Relaxed structures: SnS2 on PbBi2Te4

In the stack, the two sheets are strained by up to about 3% to share a cell.

The stack (Bi6Pb3S8Sn4Te12), relaxed in r2SCAN+rVV10:
33
Lattice="7.4938 0 0 3.7469 6.4898 0 0 0 31.766" pbc="T T F"
Te 1.249 2.162 6.886
Te 4.997 4.327 6.886
Te 8.744 6.489 6.886
Bi 6.246 2.165 8.613
Bi 2.497 4.325 8.614
Bi 6.248 6.488 8.614
Te 3.748 2.163 10.685
Te 7.495 4.326 10.678
Te 3.748 6.489 10.683
Pb 1.251 2.164 12.667
Pb 4.997 4.326 12.668
Pb 8.742 6.487 12.667
Te 2.511 4.325 14.649
Te 2.492 0.008 14.651
Te 6.241 2.155 14.655
Bi 7.491 0.002 16.726
Bi 3.747 2.158 16.721
Bi 7.5 4.327 16.709
Te 5.028 4.322 18.435
Te 8.725 2.183 18.451
Te 8.732 6.472 18.459
S 7.797 4.491 21.846
S 2.196 1.232 21.864
S 5.941 1.268 21.855
S 4.025 4.505 21.869
Sn 0.309 0.173 23.307
Sn 4.059 0.168 23.292
Sn 2.18 3.415 23.3
Sn 5.929 3.418 23.294
S 4.061 2.336 24.73
S 7.815 2.338 24.734
S 5.926 5.57 24.734
S 9.663 5.59 24.735
